Relaxed surfaces of Ba3CoIr2O9 (P63/mmc)

Miller indices refer to the conventional cell with roughly a = 5.9 Å, c = 14.5 Å. A slab's termination, or an adsorbate's site, needn't be the most stable one. Unless it was free, the lattice is the bulk crystal's, which may come from another functional.

A (10-10) slab (18 Ba, 6 Co, 12 Ir and 54 O atoms, net moment 39.8 μB), relaxed in r2SCAN with the first 40 atoms held:
90
Lattice="5.7371 0 0 0 14.2028 0 0 0 31.4622" pbc="T T F"
O 1.311 10.652 12.726
O 4.426 10.652 12.726
O 1.558 3.551 12.868
O 4.179 3.551 12.868
Ir 2.869 2.2 13.625
Ir 2.869 4.901 13.625
O 0 8.238 13.607
Ba 2.869 8.334 13.625
Ba 2.869 12.971 13.625
O 0 13.066 13.607
O 1.45 1.137 14.444
O 4.287 1.137 14.444
O 1.45 5.964 14.444
O 4.287 5.964 14.444
O 2.869 3.551 15.139
Co 0 0 15.281
Ba 0 3.551 15.281
Co 0 7.101 15.281
Ba 0 10.652 15.281
O 2.869 10.652 15.424
O 1.45 8.238 16.119
O 4.287 8.238 16.119
O 1.45 13.066 16.119
O 4.287 13.066 16.119
Ba 2.869 1.232 16.938
Ba 2.869 5.869 16.938
Ir 2.869 9.302 16.938
Ir 2.869 12.002 16.938
O 0 1.137 16.956
O 0 5.964 16.956
O 1.558 10.652 17.694
O 4.179 10.652 17.694
O 1.311 3.551 17.837
O 4.426 3.551 17.837
Ir 0 2.2 18.594
Ir 0 4.901 18.594
O 2.869 8.238 18.575
Ba 0 8.334 18.594
Ba 0 12.971 18.594
O 2.869 13.066 18.575
O 1.21 3.551 8.239
O 4.527 3.551 8.239
Ir 0 2.13 8.941
Ir 0 4.972 8.941
O 1.443 1.017 9.478
O 4.294 1.017 9.478
O 1.443 6.084 9.478
O 4.294 6.084 9.478
Ba 2.869 3.551 10.21
O 0 3.551 10.273
Co 2.869 0.119 10.41
Co 2.869 6.982 10.41
O 0 10.652 10.441
Ba 2.869 10.652 10.423
O 1.477 8.29 11.155
O 4.26 8.29 11.155
O 1.477 13.014 11.155
O 4.26 13.014 11.155
Ir 0 9.299 11.915
Ir 0 12.005 11.915
O 2.869 1.128 12.019
O 2.869 5.973 12.019
Ba 0 1.139 12.051
Ba 0 5.963 12.051
O 1.414 1.129 19.394
O 4.323 1.129 19.394
O 1.414 5.973 19.394
O 4.323 5.973 19.394
O 0 3.551 20.193
Ba 2.869 3.551 20.181
Ba 2.869 10.652 20.205
Co 2.869 0.076 20.273
Co 2.869 7.025 20.273
O 0 10.652 20.439
O 1.419 8.278 21.074
O 4.318 8.278 21.074
O 1.419 13.026 21.074
O 4.318 13.026 21.074
Ba 0 1.057 21.745
Ba 0 6.044 21.745
O 2.869 1.124 21.829
O 2.869 5.977 21.829
Ir 0 9.335 21.972
Ir 0 11.969 21.972
O 1.343 10.652 22.738
O 4.394 10.652 22.738
Ba 2.869 8.359 23.288
Ba 2.869 12.945 23.288
O 0 8.068 23.445
O 0 13.236 23.445
